Relaxed surfaces of MgTePd (F-43m)

Miller indices refer to the conventional cell with roughly a = 6.3 Å. A slab's termination, or an adsorbate's site, needn't be the most stable one. Unless it was free, the lattice is the bulk crystal's, which may come from another functional.

A (100) slab with H added as an adsorbate (1 H, 6 Mg, 6 Pd and 6 Te atoms), relaxed in RPBE with the first 11 atoms held:
19
Lattice="6.4728 0 0 0 6.4728 0 0 0 24.0292" pbc="T T F"
Pd 1.618 4.855 6.513
Te 3.379 0.126 7.393
Te 6.331 3.11 7.393
Mg 6.416 0.041 7.711
Mg 3.293 3.195 7.711
Pd 1.618 1.618 9.16
Pd 4.855 4.855 9.202
Te 0.02 0 10.765
Mg 3.226 0 10.765
Mg 0.011 3.236 10.765
Te 3.216 3.236 10.765
Pd 4.883 1.708 12.321
Pd 1.633 4.8 12.373
Mg 6.328 6.341 13.812
Pd 2.54 0.778 13.893
Te 0.546 2.725 13.892
H 1.712 5.713 13.898
Mg 3.577 3.38 14.006
Te 4.187 5.75 15.368

A (100) slab with H added as an adsorbate (1 H, 6 Mg, 6 Pd and 6 Te atoms), relaxed in RPBE with the first 11 atoms held:
19
Lattice="6.4728 0 0 0 6.4728 0 0 0 24.0292" pbc="T T F"
Pd 1.618 4.855 6.513
Te 3.379 0.126 7.393
Te 6.331 3.11 7.393
Mg 6.416 0.041 7.711
Mg 3.293 3.195 7.711
Pd 1.618 1.618 9.16
Pd 4.855 4.855 9.202
Te 0.02 0 10.765
Mg 3.226 0 10.765
Mg 0.011 3.236 10.765
Te 3.216 3.236 10.765
Pd 4.87 1.604 12.316
Pd 1.595 4.863 12.387
Mg 3.165 3.14 13.871
Te 6.368 3.288 13.98
Te 3.295 6.413 13.969
Mg 6.198 6.209 14.189
Pd 1.44 1.436 15.129
H 0.246 0.399 15.907

A (100) slab with CO added as an adsorbate (1 C, 6 Mg, 1 O, 6 Pd and 6 Te atoms), relaxed in RPBE with the first 11 atoms held:
20
Lattice="6.4728 0 0 0 6.4728 0 0 0 24.0292" pbc="T T F"
Pd 1.618 4.855 6.513
Te 3.379 0.126 7.393
Te 6.331 3.11 7.393
Mg 6.416 0.041 7.711
Mg 3.293 3.195 7.711
Pd 1.618 1.618 9.16
Pd 4.855 4.855 9.202
Te 0.02 0 10.765
Mg 3.226 0 10.765
Mg 0.011 3.236 10.765
Te 3.216 3.236 10.765
Pd 4.837 1.595 12.361
Pd 1.6 4.839 12.392
Mg 2.93 2.922 13.781
Mg 6.232 6.238 13.875
Te 6.382 3.251 14.076
Te 3.263 6.395 14.083
Pd 1.247 1.252 15.457
C 0.387 0.396 16.961
O 6.44 6.471 17.962

A (100) slab (6 Mg, 6 Pd and 6 Te atoms), relaxed in RPBE with the first 11 atoms held:
18
Lattice="6.4728 0 0 0 6.4728 0 0 0 24.0292" pbc="T T F"
Pd 1.618 4.855 6.513
Te 3.379 0.126 7.393
Te 6.331 3.11 7.393
Mg 6.416 0.041 7.711
Mg 3.293 3.195 7.711
Pd 1.618 1.618 9.16
Pd 4.855 4.855 9.202
Te 0.02 0 10.765
Mg 3.226 0 10.765
Mg 0.011 3.236 10.765
Te 3.216 3.236 10.765
Pd 4.854 1.62 12.329
Pd 1.619 4.854 12.372
Mg 3.279 3.262 13.815
Mg 6.404 6.421 13.826
Te 6.325 3.357 14.138
Te 3.374 6.342 14.14
Pd 1.613 1.614 15.018

A (100) slab with CO added as an adsorbate (1 C, 6 Mg, 1 O, 6 Pd and 6 Te atoms), relaxed in RPBE with the first 11 atoms held:
20
Lattice="6.4728 0 0 0 6.4728 0 0 0 24.0292" pbc="T T F"
Pd 1.618 4.855 6.513
Te 3.379 0.126 7.393
Te 6.331 3.11 7.393
Mg 6.416 0.041 7.711
Mg 3.293 3.195 7.711
Pd 1.618 1.618 9.16
Pd 4.855 4.855 9.202
Te 0.02 0 10.765
Mg 3.226 0 10.765
Mg 0.011 3.236 10.765
Te 3.216 3.236 10.765
Pd 4.868 1.605 12.334
Pd 1.609 4.92 12.389
Pd 2.077 1.271 13.204
Mg 3.569 3.433 13.801
Te 0.15 3.085 14.036
Mg 6.353 6.283 13.979
Te 3.539 6.109 14.64
C 0.26 6.329 16.295
O 0.347 6.37 17.433

A (100) slab (6 Mg, 6 Pd and 6 Te atoms), relaxed in RPBE with the first 11 atoms held:
18
Lattice="6.4728 0 0 0 6.4728 0 0 0 24.0292" pbc="T T F"
Pd 1.618 4.855 6.513
Te 3.379 0.126 7.393
Te 6.331 3.11 7.393
Mg 6.416 0.041 7.711
Mg 3.293 3.195 7.711
Pd 1.618 1.618 9.16
Pd 4.855 4.855 9.202
Te 0.02 0 10.765
Mg 3.226 0 10.765
Mg 0.011 3.236 10.765
Te 3.216 3.236 10.765
Pd 4.847 1.657 12.302
Pd 1.584 4.863 12.335
Pd 2.299 0.939 13.657
Mg 3.475 3.366 13.841
Mg 6.334 6.252 13.839
Te 0.36 2.865 13.902
Te 3.851 5.854 15.029
